Relaxed structures: In0.6875Ga0.3125As0.75P0.25/In0.625Al0.375P on InP(001)

Each layer is strained to the substrate's lattice, and an alloy is one quasirandom cell.

A superlattice of the two layers (Al7As18Ga6In35P30), relaxed in r2SCAN:
96
Lattice="8.3226 0 0 0 8.3226 0 0 0 34.3641" pbc="T T T"
In 4.183 4.164 0.78
Ga 8.289 4.164 0.772
In 4.189 8.318 0.763
In 8.3 8.317 0.781
P 6.338 4.171 2.143
As 1.98 4.161 2.197
As 2.101 8.32 2.296
P 6.228 8.31 2.251
In 6.239 2.114 3.639
In 6.247 6.206 3.684
In 2.103 2.11 3.8
In 2.095 6.21 3.803
As 8.275 2.063 5.229
As 4.228 2.175 5.319
As 4.206 6.142 5.341
As 8.295 6.256 5.276
In 4.238 0.005 6.817
In 8.251 0.02 6.81
In 8.293 4.139 6.759
Ga 4.212 4.15 6.774
As 2.176 4.076 8.16
As 2.067 0.089 8.28
As 6.165 4.166 8.267
P 6.263 8.309 8.375
Ga 2.081 2.12 9.63
Ga 6.241 2.059 9.593
Ga 6.283 6.253 9.639
In 2.032 6.205 9.679
As 4.178 2.076 10.93
As 8.3 2.181 10.978
As 4.275 6.255 11.012
P 8.196 6.147 11.06
Ga 8.226 4.191 12.429
In 4.219 0.026 12.522
In 4.23 4.144 12.498
In 8.257 8.305 12.459
As 1.956 4.174 13.813
P 6.354 4.15 13.896
P 6.25 0.014 14.015
As 2.068 8.318 13.965
In 2.065 2.134 15.44
In 6.266 2.118 15.429
In 6.252 6.208 15.404
In 2.078 6.194 15.458
As 0.002 2.082 16.997
As 4.165 2.202 16.991
As 4.176 6.126 17
As 8.313 6.245 16.982
In 4.155 0.005 18.437
In 0.002 4.167 18.522
Al 4.159 4.161 18.463
In 0.005 8.32 18.53
P 2.209 4.164 19.837
P 6.112 4.161 19.813
P 6.217 0.001 19.925
P 2.104 0 19.952
In 6.194 2.117 21.322
In 6.192 6.207 21.32
In 2.129 2.117 21.363
In 2.131 6.207 21.366
P 8.301 2.194 22.739
P 8.3 6.129 22.738
P 4.185 2.082 22.875
P 4.186 6.241 22.877
Al 4.196 0 24.089
In 8.27 0 24.073
Al 4.195 4.161 24.08
Al 8.28 4.162 24.062
P 2.078 4.162 25.201
P 2.185 -0.001 25.318
P 6.234 4.161 25.388
P 6.119 0 25.503
In 2.124 2.118 26.698
Al 6.201 2.113 26.703
In 2.125 6.205 26.699
Al 6.201 6.209 26.704
P 8.22 2.078 27.953
P 8.22 6.243 27.955
P 4.267 2.189 28.108
P 4.267 6.132 28.11
In 8.284 0 29.407
In 8.284 4.16 29.4
In 4.198 0.001 29.469
Al 4.198 4.159 29.453
P 2.166 4.158 30.724
P 6.153 4.159 30.802
P 2.052 0.001 30.85
P 6.271 0 30.929
In 2.067 2.122 32.268
In 6.254 2.122 32.309
In 2.068 6.198 32.259
In 6.253 6.198 32.304
P 4.153 2.085 33.707
P 4.151 6.236 33.699
P 0.004 2.192 33.786
P 0.006 6.128 33.778
